Relaxed structures from a DFT study of Sn on Si's site at the C core of the basal 90° Shockley partial in SiC (P63mc)

They can include metastable forms and reference structures, such as a clean host or a free molecule. Learned potentials proposed many of the starting structures, and made any amorphous part.

The defect in the dipole's cell (C448Si447Sn, charge +2), relaxed in r2SCAN:
896
Lattice="19.5527 -20.1928 -1.5565 17.7566 20.1928 1.5522 0 0 12.3107" pbc="T T T"
C 8.89 -5.506 -0.064
C 17.566 -17.966 -0.013
Si 19.362 -17.34 -0.009
C 19.449 -15.449 -0.01
Si 15.94 -14.791 -0.011
Si 21.24 -14.823 -0.011
C 15.969 -12.905 -0.011
C 21.281 -12.921 -0.012
Si 14.207 -12.272 -0.012
Si 19.511 -12.287 -0.011
Si 24.846 -12.298 -0.022
C 14.205 -10.402 -0.013
C 19.52 -10.396 -0.011
C 24.861 -10.389 -0.014
Si 12.43 -9.789 -0.015
Si 17.743 -9.765 -0.011
Si 23.081 -9.754 -0.012
Si 28.434 -9.761 -0.017
C 12.413 -7.918 -0.02
C 17.722 -7.873 -0.011
C 23.075 -7.842 -0.01
C 28.442 -7.83 -0.01
Si 8.884 -7.353 -0.036
Si 14.173 -7.284 -0.013
Si 19.49 -7.242 -0.01
Si 24.857 -7.203 -0.009
Si 30.235 -7.212 -0.018
C 14.134 -5.409 -0.01
C 19.439 -5.351 -0.008
C 24.83 -5.287 -0.004
C 30.259 -5.289 -0.021
Si 10.648 -4.893 -0.021
Si 5.408 -4.813 -0.021
Si 15.878 -4.751 -0.007
Si 21.202 -4.71 -0.009
Si 32.08 -4.697 -0.012
Si 26.618 -4.63 0.027
C 10.659 -3.064 -0.012
C 5.488 -2.926 -0.017
C 15.782 -2.86 0
C 21.093 -2.812 -0.011
C 32.157 -2.786 -0.016
Si 13.997 -2.259 0.001
Si 3.787 -2.241 0.012
Si 19.27 -2.201 -0.006
Si 24.654 -2.131 0.011
Si 30.374 -2.123 -0.028
C 13.802 -0.372 0.024
C 19.067 -0.314 -0.002
C 35.991 -0.306 -0.004
C 26.569 -2.687 0.081
C 4.047 -0.347 0.074
Si 5.93 0.242 0.126
Si 12.011 0.222 0.061
Si 27.195 0.55 0.337
Si 9.432 0.166 1.162
C 9.08 2.032 1.236
C 8.074 -3.025 1.36
Si 25.06 0.539 1.43
C 20.213 -17.982 1.534
Si 22.021 -17.362 1.538
C 22.113 -15.466 1.53
C 16.801 -15.432 1.528
Si 18.583 -14.806 1.528
Si 23.916 -14.848 1.524
C 13.325 -12.883 1.528
C 18.621 -12.912 1.527
C 23.953 -12.934 1.522
Si 16.857 -12.279 1.527
Si 22.177 -12.294 1.526
C 11.55 -10.411 1.525
C 16.86 -10.398 1.527
C 22.189 -10.393 1.527
C 27.54 -10.402 1.522
Si 9.773 -9.806 1.522
Si 15.085 -9.775 1.526
Si 20.407 -9.762 1.528
Si 25.759 -9.753 1.525
C 9.766 -7.944 1.51
C 15.065 -7.894 1.525
C 20.391 -7.862 1.529
C 25.761 -7.829 1.529
Si 11.531 -7.326 1.525
Si 16.825 -7.257 1.528
Si 22.166 -7.227 1.529
Si 27.548 -7.194 1.533
C 6.257 -5.456 1.516
C 11.512 -5.467 1.528
C 16.776 -5.372 1.531
C 22.121 -5.33 1.531
C 27.556 -5.269 1.544
Si 8.031 -4.876 1.456
Si 13.246 -4.791 1.528
Si 18.529 -4.728 1.531
Si 23.892 -4.682 1.532
Si 29.382 -4.666 1.532
C 2.88 -2.876 1.54
C 13.176 -2.902 1.539
C 18.42 -2.834 1.534
C 23.783 -2.783 1.533
C 29.449 -2.761 1.532
Si 6.374 -2.357 1.527
Si 11.405 -2.32 1.522
Si 16.615 -2.219 1.541
Si 21.942 -2.181 1.532
Si 33.11 -2.182 1.529
C 21.708 -0.295 1.529
C 33.339 -0.284 1.51
Si 19.898 0.33 1.539
Si 35.155 0.339 1.53
Si 29.93 0.407 1.513
C 3.308 2.192 1.538
C 14.394 2.175 1.549
C 19.733 2.22 1.541
Si 10.798 2.747 1.482
Si 5.124 2.792 1.53
Si 16.162 2.821 1.545
Si 21.47 2.871 1.54
Si 31.859 2.902 1.543
C 5.245 4.698 1.538
C 10.689 4.657 1.531
C 16.074 4.711 1.542
C 21.4 4.75 1.544
C 31.919 4.781 1.543
Si 12.474 5.314 1.538
Si 7.048 5.353 1.498
Si 17.841 5.356 1.542
Si 23.146 5.409 1.549
Si 28.427 5.465 1.546
C 12.447 7.226 1.539
C 7.068 7.262 1.513
C 17.801 7.25 1.543
C 23.121 7.283 1.546
C 28.426 7.322 1.542
Si 10.661 7.863 1.535
Si 16.014 7.869 1.542
Si 21.342 7.89 1.543
Si 26.652 7.92 1.546
C 10.661 9.78 1.539
C 16.008 9.764 1.543
C 21.33 9.765 1.542
C 26.644 9.776 1.537
Si 14.23 10.4 1.543
Si 19.558 10.396 1.543
Si 24.867 10.385 1.539
C 24.866 12.25 1.535
C 14.25 12.309 1.546
C 19.571 12.286 1.544
Si 16.04 12.927 1.546
Si 21.347 12.898 1.542
C 16.092 14.823 1.549
C 21.388 14.779 1.543
Si 17.889 15.447 1.549
Si 27.655 -2.113 1.594
C 11.172 -0.435 1.581
C 1.327 -0.321 1.55
C 16.404 -0.333 1.558
Si 3.136 0.297 1.567
Si 14.579 0.282 1.582
C 30.082 2.29 1.554
C 24.92 2.38 1.551
Si 26.665 3.002 1.594
C 26.667 4.847 1.569
C 17.996 17.345 1.555
Si 16.248 17.99 1.553
C 28.152 -0.245 1.699
C 6.742 -0.518 1.766
C 8.286 -0.514 2.466
Si 8.814 -2.357 2.904
Sn 7.917 2.708 2.911
Si 8.884 -7.34 3.044
C 8.88 -5.481 3.018
Si 10.62 -4.834 3.048
Si 24.684 -2.132 3.044
C 30.779 -0.253 3.02
C 24.414 -0.243 3.004
C 7.956 4.835 3.035
C 17.562 -17.965 3.067
Si 19.358 -17.339 3.072
C 19.446 -15.449 3.068
Si 15.949 -14.779 3.068
Si 21.238 -14.821 3.068
C 15.975 -12.898 3.067
C 21.28 -12.92 3.065
Si 14.209 -12.274 3.068
Si 19.51 -12.287 3.067
Si 24.849 -12.3 3.062
C 14.207 -10.405 3.066
C 19.519 -10.396 3.067
C 24.863 -10.391 3.064
Si 12.433 -9.794 3.063
Si 17.742 -9.766 3.067
Si 23.082 -9.754 3.066
Si 28.434 -9.76 3.065
C 12.42 -7.929 3.058
C 17.721 -7.875 3.067
C 23.075 -7.843 3.068
C 28.442 -7.829 3.073
Si 14.175 -7.285 3.062
Si 19.489 -7.243 3.068
Si 24.857 -7.204 3.068
Si 30.235 -7.212 3.075
C 14.137 -5.409 3.063
C 19.438 -5.352 3.071
C 24.832 -5.289 3.068
C 30.26 -5.29 3.083
Si 5.409 -4.819 3.065
Si 15.877 -4.748 3.07
Si 21.2 -4.711 3.07
Si 32.085 -4.703 3.074
Si 26.62 -4.632 3.072
C 5.491 -2.94 3.073
C 10.58 -2.939 3.054
C 15.777 -2.855 3.077
C 21.088 -2.815 3.071
C 32.172 -2.8 3.079
C 26.574 -2.691 3.071
Si 3.772 -2.261 3.082
Si 13.984 -2.251 3.084
Si 19.268 -2.202 3.074
Si 30.4 -2.13 3.071
C 3.94 -0.372 3.114
C 13.707 -0.37 3.138
C 19.063 -0.316 3.074
C 35.987 -0.305 3.077
Si 0.495 0.32 3.095
Si 17.254 0.311 3.086
Si 22.548 0.364 3.051
Si 32.555 0.372 3.059
C 5.863 2.076 3.076
C 11.667 2.113 3.083
C 17.08 2.203 3.082
C 22.36 2.247 3.08
C 32.7 2.257 3.078
C 27.526 2.374 3.141
Si 13.46 2.779 3.088
Si 18.83 2.845 3.079
Si 24.07 2.937 3.101
Si 34.482 2.876 3.078
Si 29.279 3.004 3.087
C 13.381 4.679 3.08
C 18.746 4.73 3.08
C 24.034 4.801 3.097
C 29.299 4.848 3.081
Si 9.776 5.32 3.068
Si 15.16 5.334 3.082
Si 20.501 5.377 3.082
Si 31.071 5.441 3.081
Si 25.782 5.452 3.103
C 9.773 7.238 3.075
C 15.125 7.238 3.081
C 20.466 7.262 3.082
C 25.771 7.311 3.088
Si 7.978 7.87 3.07
Si 13.335 7.859 3.081
Si 18.684 7.879 3.081
Si 23.994 7.907 3.084
Si 29.311 7.923 3.081
C 13.333 9.767 3.083
C 18.673 9.765 3.082
C 23.984 9.77 3.079
Si 11.555 10.419 3.081
Si 16.899 10.398 3.082
Si 22.211 10.392 3.08
C 11.568 12.345 3.084
C 16.918 12.297 3.084
C 22.217 12.27 3.08
Si 13.367 12.947 3.084
Si 18.699 12.916 3.084
Si 23.991 12.869 3.073
C 18.75 14.806 3.087
C 13.408 14.852 3.086
Si 20.536 15.423 3.084
Si 15.22 15.463 3.087
C 15.319 17.365 3.09
Si 18.904 17.975 3.095
Si 5.723 0.208 3.154
Si 11.823 0.212 3.183
Si 27.852 0.573 3.414
Si 8.357 0.184 4.325
C 8.059 -3.011 4.494
Si 29.99 0.544 4.501
C 20.208 -17.979 4.614
Si 22.014 -17.358 4.62
C 22.111 -15.464 4.607
C 16.8 -15.434 4.607
Si 18.582 -14.807 4.608
Si 23.915 -14.847 4.599
C 13.322 -12.889 4.606
C 18.621 -12.913 4.606
C 23.949 -12.936 4.599
Si 16.857 -12.279 4.607
Si 22.176 -12.294 4.604
C 11.55 -10.411 4.602
C 16.859 -10.398 4.606
C 22.189 -10.393 4.605
C 27.54 -10.402 4.602
Si 9.774 -9.807 4.597
Si 15.085 -9.774 4.604
Si 20.408 -9.761 4.606
Si 25.76 -9.754 4.604
C 9.767 -7.946 4.582
C 15.064 -7.892 4.604
C 20.393 -7.86 4.607
C 25.76 -7.829 4.608
Si 11.53 -7.324 4.588
Si 16.825 -7.257 4.606
Si 22.169 -7.225 4.607
Si 27.544 -7.186 4.612
C 6.257 -5.463 4.597
C 11.511 -5.463 4.58
C 16.775 -5.372 4.609
C 22.128 -5.325 4.608
C 27.534 -5.246 4.623
Si 8.022 -4.871 4.554
Si 13.251 -4.801 4.603
Si 18.528 -4.728 4.61
Si 23.903 -4.676 4.607
Si 29.337 -4.618 4.609
C 2.881 -2.872 4.625
C 13.188 -2.922 4.612
C 18.418 -2.834 4.613
C 23.817 -2.767 4.6
C 29.333 -2.636 4.605
Si 11.42 -2.372 4.628
Si 6.377 -2.305 4.61
Si 16.615 -2.219 4.616
Si 21.955 -2.18 4.604
Si 33.122 -2.181 4.61
C 1.34 -0.321 4.645
C 16.415 -0.333 4.623
C 21.714 -0.295 4.587
C 33.344 -0.285 4.606
Si 14.601 0.285 4.639
Si 19.898 0.33 4.606
Si 35.154 0.339 4.617
Si 25.116 0.398 4.59
C 8.879 2.009 4.634
C 3.324 2.186 4.649
C 14.406 2.178 4.622
C 19.729 2.22 4.617
C 24.961 2.286 4.628
C 30.131 2.384 4.621
Si 10.706 2.672 4.618
Si 5.148 2.779 4.648
Si 16.167 2.824 4.62
Si 21.465 2.87 4.617
Si 31.892 2.942 4.619
C 10.657 4.619 4.61
C 5.251 4.689 4.618
C 16.077 4.713 4.619
C 21.398 4.751 4.62
C 26.664 4.835 4.644
C 31.936 4.807 4.619
Si 7.055 5.337 4.606
Si 12.455 5.293 4.617
Si 17.842 5.357 4.619
Si 23.141 5.42 4.625
Si 28.426 5.454 4.629
C 12.439 7.216 4.619
C 7.072 7.253 4.618
C 17.802 7.251 4.62
C 23.118 7.29 4.623
C 28.427 7.316 4.622
Si 10.659 7.864 4.617
Si 16.015 7.869 4.62
Si 21.34 7.892 4.621
Si 26.652 7.919 4.624
C 10.66 9.781 4.621
C 16.008 9.765 4.621
C 21.328 9.767 4.619
C 26.644 9.774 4.615
Si 14.23 10.402 4.621
Si 19.557 10.396 4.621
Si 24.869 10.387 4.616
C 14.25 12.311 4.623
C 19.57 12.286 4.622
C 24.868 12.255 4.611
Si 16.04 12.927 4.623
Si 21.346 12.897 4.62
C 16.092 14.824 4.626
C 21.386 14.778 4.622
Si 17.889 15.447 4.627
C 17.995 17.347 4.633
Si 16.247 17.99 4.631
Si 27.39 -2.084 4.662
C 6.593 -0.407 4.688
Si 3.161 0.294 4.672
Si 26.665 2.984 4.667
C 11.03 -0.545 4.842
C 26.897 -0.237 4.764
C 9.49 -0.592 5.534
Si 8.981 -2.407 5.975
C 17.565 -17.965 6.145
C 19.448 -15.448 6.147
Si 15.939 -14.79 6.145
Si 21.24 -14.821 6.146
C 15.968 -12.905 6.144
C 21.28 -12.92 6.144
Si 14.207 -12.272 6.144
Si 19.511 -12.286 6.144
Si 24.852 -12.311 6.137
C 14.205 -10.402 6.142
C 19.52 -10.395 6.144
C 24.865 -10.398 6.141
Si 12.43 -9.789 6.141
Si 17.743 -9.765 6.144
Si 23.083 -9.757 6.143
Si 28.435 -9.762 6.141
C 12.413 -7.918 6.135
C 17.722 -7.873 6.145
C 23.076 -7.845 6.146
C 28.442 -7.83 6.146
Si 8.884 -7.355 6.119
Si 14.172 -7.283 6.143
Si 19.49 -7.242 6.146
Si 24.857 -7.204 6.147
Si 30.235 -7.212 6.139
C 8.891 -5.508 6.091
C 14.133 -5.408 6.146
C 19.439 -5.351 6.147
C 30.259 -5.289 6.135
Si 10.649 -4.896 6.136
Si 5.408 -4.815 6.134
Si 15.877 -4.75 6.148
Si 21.202 -4.71 6.146
Si 32.08 -4.697 6.144
C 10.661 -3.07 6.147
C 5.487 -2.929 6.137
C 21.092 -2.812 6.144
C 32.157 -2.786 6.14
Si 19.269 -2.201 6.15
Si 30.374 -2.123 6.128
C 24.273 -0.261 6.107
C 30.639 -0.225 6.084
Si 22.499 0.361 6.135
Si 32.503 0.376 6.129
Si 7.963 2.715 6.117
Si 24.068 2.94 6.15
C 7.958 4.646 6.126
Si 9.761 5.283 6.144
Si 19.36 -17.339 6.151
C 24.83 -5.287 6.151
Si 26.618 -4.63 6.182
C 15.78 -2.859 6.156
C 26.569 -2.687 6.237
Si 13.993 -2.257 6.158
Si 3.786 -2.242 6.166
Si 24.654 -2.131 6.166
C 13.794 -0.37 6.183
C 4.046 -0.348 6.227
C 19.067 -0.314 6.153
C 35.99 -0.306 6.154
Si 11.999 0.225 6.229
Si 0.487 0.323 6.172
Si 17.247 0.311 6.165
C 6.092 2.138 6.182
C 11.713 2.119 6.152
C 17.077 2.202 6.161
C 22.354 2.248 6.153
C 32.691 2.256 6.156
C 27.515 2.357 6.217
Si 13.479 2.793 6.157
Si 18.829 2.843 6.158
Si 34.479 2.872 6.159
Si 29.27 2.961 6.175
C 13.388 4.687 6.156
C 18.746 4.729 6.159
C 24.033 4.802 6.158
C 29.293 4.822 6.167
Si 15.164 5.338 6.157
Si 20.501 5.376 6.16
Si 25.783 5.449 6.176
Si 31.064 5.432 6.16
C 9.759 7.215 6.151
C 15.127 7.24 6.158
C 20.466 7.262 6.16
C 25.771 7.31 6.165
Si 7.978 7.873 6.152
Si 13.337 7.857 6.156
Si 18.684 7.879 6.159
Si 23.994 7.907 6.161
Si 29.311 7.924 6.158
C 13.335 9.765 6.158
C 18.673 9.765 6.16
C 23.984 9.77 6.156
Si 11.557 10.414 6.16
Si 16.899 10.398 6.16
Si 22.211 10.391 6.158
C 11.574 12.334 6.164
C 16.917 12.297 6.162
C 22.217 12.269 6.158
Si 13.369 12.944 6.164
Si 18.699 12.916 6.162
Si 23.991 12.865 6.152
C 13.414 14.848 6.167
C 18.749 14.807 6.165
Si 20.536 15.425 6.165
Si 15.223 15.462 6.166
C 15.326 17.363 6.17
Si 18.905 17.975 6.177
Si 5.928 0.24 6.279
Si 27.195 0.551 6.492
Si 9.41 0.194 7.363
C 8.07 -3.036 7.518
Si 8.029 -4.883 7.612
Si 25.06 0.539 7.585
C 8.973 2.092 7.586
C 20.221 -17.98 7.69
Si 22.035 -17.361 7.693
C 22.115 -15.466 7.686
C 16.8 -15.432 7.683
Si 23.918 -14.851 7.678
Si 18.582 -14.805 7.683
C 13.325 -12.883 7.683
C 18.62 -12.911 7.683
C 23.951 -12.939 7.677
Si 16.856 -12.279 7.682
Si 22.177 -12.295 7.681
C 11.55 -10.411 7.681
C 16.859 -10.398 7.682
C 22.19 -10.394 7.682
C 27.541 -10.408 7.678
Si 9.773 -9.806 7.678
Si 15.085 -9.775 7.682
Si 20.408 -9.762 7.683
Si 25.761 -9.758 7.68
C 9.766 -7.945 7.665
C 15.065 -7.894 7.68
C 20.392 -7.862 7.684
C 25.762 -7.833 7.684
Si 11.531 -7.328 7.681
Si 16.825 -7.257 7.684
Si 22.167 -7.229 7.685
Si 27.548 -7.195 7.689
C 6.255 -5.459 7.671
C 11.512 -5.47 7.685
C 16.776 -5.372 7.686
C 22.121 -5.331 7.686
C 27.556 -5.27 7.699
Si 13.244 -4.79 7.684
Si 18.529 -4.728 7.687
Si 23.892 -4.683 7.688
Si 29.381 -4.666 7.687
C 2.883 -2.872 7.698
C 13.173 -2.9 7.697
C 18.42 -2.834 7.69
C 23.783 -2.783 7.688
C 29.449 -2.761 7.687
Si 6.372 -2.362 7.681
Si 11.4 -2.317 7.681
Si 16.615 -2.219 7.696
Si 21.943 -2.181 7.687
Si 33.11 -2.182 7.685
Si 27.655 -2.113 7.749
C 11.163 -0.427 7.749
C 1.334 -0.318 7.708
C 16.405 -0.333 7.713
C 21.709 -0.295 7.684
C 33.338 -0.284 7.666
Si 3.148 0.302 7.725
Si 14.58 0.283 7.737
Si 19.899 0.33 7.693
Si 35.155 0.34 7.687
Si 29.929 0.407 7.668
C 3.343 2.193 7.708
C 14.398 2.176 7.706
C 19.734 2.22 7.695
C 30.081 2.29 7.709
C 24.92 2.38 7.706
Si 5.177 2.796 7.701
Si 10.761 2.754 7.674
Si 16.163 2.822 7.701
Si 21.47 2.871 7.695
Si 31.858 2.902 7.698
Si 26.665 3.003 7.749
C 5.245 4.698 7.692
C 10.691 4.658 7.686
C 16.074 4.712 7.697
C 21.401 4.75 7.699
C 26.667 4.847 7.724
C 31.918 4.781 7.698
Si 7.057 5.308 7.665
Si 12.473 5.313 7.694
Si 17.841 5.356 7.697
Si 23.146 5.409 7.704
Si 28.427 5.465 7.702
C 7.077 7.231 7.684
C 12.446 7.225 7.696
C 17.802 7.25 7.698
C 23.121 7.283 7.701
C 28.427 7.322 7.697
Si 10.656 7.852 7.693
Si 16.015 7.869 7.698
Si 21.342 7.89 7.699
Si 26.652 7.92 7.701
C 10.659 9.773 7.697
C 16.008 9.764 7.699
C 21.33 9.765 7.697
C 26.644 9.776 7.692
Si 14.23 10.4 7.699
Si 19.558 10.396 7.698
Si 24.867 10.385 7.694
C 24.866 12.249 7.69
C 14.251 12.309 7.702
C 19.571 12.286 7.7
Si 16.04 12.927 7.702
Si 21.347 12.897 7.697
C 16.092 14.823 7.705
C 21.388 14.778 7.699
Si 17.889 15.447 7.705
C 17.995 17.345 7.713
Si 16.248 17.99 7.709
C 6.742 -0.527 7.914
C 28.152 -0.245 7.854
C 8.275 -0.536 8.626
Si 8.808 -2.365 9.06
Si 7.945 2.715 9.118
C 17.561 -17.965 9.22
Si 19.357 -17.338 9.222
C 19.446 -15.448 9.222
Si 15.949 -14.778 9.223
Si 21.238 -14.82 9.221
C 15.975 -12.898 9.223
C 21.279 -12.919 9.22
Si 14.209 -12.274 9.223
Si 19.51 -12.286 9.222
Si 24.854 -12.313 9.213
C 14.207 -10.405 9.221
C 19.519 -10.396 9.222
C 24.867 -10.399 9.219
Si 12.433 -9.794 9.219
Si 17.742 -9.766 9.222
Si 23.084 -9.758 9.221
Si 28.435 -9.761 9.218
C 12.42 -7.929 9.214
C 17.721 -7.875 9.223
C 23.077 -7.846 9.223
C 28.442 -7.83 9.227
Si 8.883 -7.342 9.2
Si 14.175 -7.285 9.218
Si 19.489 -7.243 9.223
Si 24.858 -7.205 9.223
Si 30.235 -7.212 9.229
C 8.88 -5.485 9.174
C 14.137 -5.409 9.219
C 19.438 -5.353 9.226
C 24.832 -5.29 9.223
C 30.26 -5.29 9.238
Si 5.408 -4.82 9.22
Si 10.619 -4.836 9.204
Si 15.877 -4.748 9.225
Si 21.201 -4.712 9.225
Si 32.085 -4.703 9.23
Si 26.62 -4.632 9.227
C 5.493 -2.942 9.228
C 10.577 -2.942 9.21
C 15.778 -2.855 9.232
C 21.089 -2.816 9.226
C 32.172 -2.8 9.235
C 26.574 -2.691 9.226
Si 13.986 -2.251 9.239
Si 3.782 -2.25 9.237
Si 19.269 -2.202 9.229
Si 24.684 -2.132 9.199
Si 30.4 -2.13 9.226
C 19.064 -0.317 9.229
C 30.778 -0.253 9.175
C 35.99 -0.304 9.233
C 24.414 -0.243 9.159
Si 17.257 0.311 9.241
Si 22.548 0.364 9.206
Si 32.554 0.373 9.215
C 6.064 2.129 9.223
C 11.676 2.116 9.238
C 17.085 2.203 9.235
C 22.36 2.247 9.235
C 32.698 2.257 9.233
Si 13.465 2.78 9.243
Si 18.833 2.845 9.233
Si 34.48 2.876 9.233
Si 29.278 3.004 9.242
C 7.954 4.64 9.182
C 13.383 4.679 9.235
C 18.747 4.73 9.235
C 29.298 4.848 9.237
Si 9.761 5.276 9.22
Si 15.161 5.334 9.237
Si 20.502 5.377 9.237
Si 31.07 5.44 9.236
C 9.759 7.207 9.23
C 15.125 7.238 9.237
C 20.466 7.263 9.237
C 25.771 7.311 9.244
Si 7.979 7.861 9.225
Si 13.335 7.858 9.237
Si 18.684 7.879 9.236
Si 23.994 7.907 9.239
Si 29.311 7.923 9.236
C 13.333 9.766 9.238
C 18.673 9.765 9.237
C 23.984 9.769 9.234
Si 11.555 10.415 9.236
Si 16.899 10.398 9.238
Si 22.211 10.391 9.236
C 11.569 12.343 9.24
C 16.918 12.297 9.24
C 22.216 12.269 9.235
Si 13.367 12.947 9.24
Si 18.7 12.917 9.239
Si 23.99 12.867 9.229
C 18.751 14.807 9.242
C 13.408 14.851 9.241
Si 20.538 15.426 9.24
Si 15.22 15.463 9.243
C 15.319 17.366 9.246
C 3.967 -0.351 9.267
C 13.712 -0.369 9.294
Si 5.765 0.238 9.303
Si 11.832 0.215 9.341
Si 0.499 0.322 9.25
C 27.526 2.374 9.296
Si 24.07 2.937 9.256
C 24.034 4.801 9.253
Si 25.782 5.451 9.258
Si 18.907 17.977 9.251
Si 27.851 0.573 9.569
Si 8.344 0.204 10.44
C 8.054 -3.017 10.647
C 8.801 2.072 10.627
C 9.767 -7.947 10.739
Si 11.53 -7.324 10.744
C 11.511 -5.462 10.736
Si 8.02 -4.874 10.709
C 21.714 -0.295 10.742
Si 25.115 0.398 10.745
Si 29.99 0.544 10.657
Si 10.697 2.679 10.748
Si 7.064 5.293 10.744
C 20.208 -17.979 10.758
Si 22.014 -17.358 10.758
C 22.111 -15.464 10.758
C 16.8 -15.434 10.762
Si 18.582 -14.807 10.763
Si 23.915 -14.848 10.753
C 13.322 -12.889 10.762
C 18.621 -12.913 10.761
C 23.949 -12.937 10.752
Si 16.857 -12.279 10.762
Si 22.175 -12.295 10.757
C 11.55 -10.411 10.758
C 16.859 -10.398 10.762
C 22.189 -10.393 10.76
C 27.54 -10.402 10.752
Si 9.774 -9.807 10.753
Si 15.085 -9.774 10.76
Si 20.408 -9.761 10.761
Si 25.76 -9.754 10.757
C 15.064 -7.892 10.759
C 20.393 -7.86 10.762
C 25.76 -7.829 10.762
Si 16.825 -7.257 10.761
Si 22.169 -7.225 10.762
Si 27.544 -7.186 10.766
C 6.255 -5.465 10.753
C 16.775 -5.372 10.764
C 22.128 -5.325 10.763
C 27.534 -5.246 10.777
Si 13.252 -4.802 10.757
Si 18.528 -4.729 10.765
Si 23.903 -4.676 10.762
Si 29.337 -4.618 10.764
C 2.886 -2.866 10.777
C 13.19 -2.923 10.766
C 18.419 -2.835 10.768
C 23.817 -2.767 10.755
C 29.333 -2.636 10.761
Si 11.423 -2.372 10.778
Si 6.376 -2.302 10.764
Si 16.617 -2.22 10.771
Si 21.955 -2.18 10.76
Si 33.122 -2.181 10.765
Si 27.39 -2.084 10.817
C 6.595 -0.405 10.846
C 1.349 -0.318 10.798
C 16.42 -0.334 10.778
C 33.344 -0.285 10.761
Si 3.175 0.297 10.824
Si 14.609 0.285 10.792
Si 19.898 0.33 10.762
Si 35.153 0.34 10.771
C 3.358 2.188 10.791
C 14.419 2.178 10.771
C 19.73 2.22 10.773
C 24.961 2.286 10.784
C 30.131 2.384 10.776
Si 5.199 2.782 10.783
Si 16.174 2.825 10.773
Si 21.465 2.87 10.772
Si 31.891 2.942 10.775
Si 26.665 2.984 10.823
C 10.659 4.616 10.766
C 5.253 4.687 10.772
C 16.08 4.714 10.774
C 21.398 4.751 10.776
C 26.664 4.835 10.8
C 31.935 4.807 10.775
Si 12.457 5.293 10.771
Si 17.844 5.358 10.774
Si 23.141 5.42 10.781
Si 28.426 5.454 10.785
C 7.08 7.222 10.759
C 12.438 7.214 10.773
C 17.803 7.252 10.775
C 23.118 7.29 10.778
C 28.427 7.316 10.777
Si 10.654 7.852 10.77
Si 16.016 7.87 10.775
Si 21.34 7.892 10.776
Si 26.652 7.919 10.78
C 10.659 9.773 10.773
C 16.009 9.765 10.776
C 21.328 9.766 10.775
C 26.644 9.774 10.77
Si 14.231 10.402 10.776
Si 19.557 10.397 10.776
Si 24.868 10.386 10.772
C 14.251 12.311 10.778
C 19.57 12.286 10.777
C 24.867 12.253 10.767
Si 16.041 12.928 10.778
Si 21.346 12.897 10.775
C 16.092 14.825 10.781
C 21.386 14.778 10.777
Si 17.89 15.449 10.782
C 17.997 17.349 10.789
Si 16.248 17.991 10.786
C 26.897 -0.237 10.92
C 11.04 -0.543 10.984
C 9.495 -0.578 11.643
Si 8.979 -2.399 12.114
C 30.639 -0.225 12.239
Si 7.969 2.713 12.195
C 24.273 -0.261 12.263
Si 0.488 0.323 12.323
Si 17.248 0.311 12.321
Si 22.499 0.361 12.291
Si 32.503 0.376 12.284
C 6.096 2.14 12.344
C 11.734 2.116 12.276
C 17.078 2.202 12.317
C 22.354 2.248 12.309
C 32.691 2.256 12.311
Si 13.491 2.793 12.298
Si 18.83 2.843 12.314
Si 24.067 2.94 12.306
Si 34.479 2.872 12.313
Si 29.27 2.96 12.331
C 7.96 4.643 12.285
C 13.391 4.687 12.309
C 18.746 4.729 12.314
C 24.033 4.802 12.314
C 29.293 4.822 12.322
Si 9.762 5.282 12.3
Si 15.166 5.339 12.311
Si 20.502 5.376 12.315
Si 25.782 5.449 12.332
Si 31.064 5.432 12.315
C 9.759 7.214 12.309
C 15.128 7.24 12.312
C 20.466 7.262 12.315
C 25.771 7.31 12.32
Si 7.978 7.873 12.296
Si 13.337 7.857 12.31
Si 18.684 7.879 12.315
Si 23.994 7.907 12.317
Si 29.311 7.924 12.314
C 13.335 9.765 12.313
C 18.673 9.765 12.315
C 23.984 9.77 12.312
Si 11.557 10.414 12.312
Si 16.899 10.398 12.315
Si 22.211 10.391 12.313
C 11.574 12.334 12.317
C 16.918 12.298 12.317
C 22.217 12.268 12.313
Si 13.369 12.945 12.318
Si 18.7 12.917 12.317
Si 23.99 12.865 12.308
C 13.414 14.848 12.322
C 18.751 14.808 12.32
Si 20.538 15.429 12.319
Si 15.223 15.462 12.321
C 15.326 17.364 12.325
Si 18.908 17.978 12.331
C 27.515 2.357 12.373
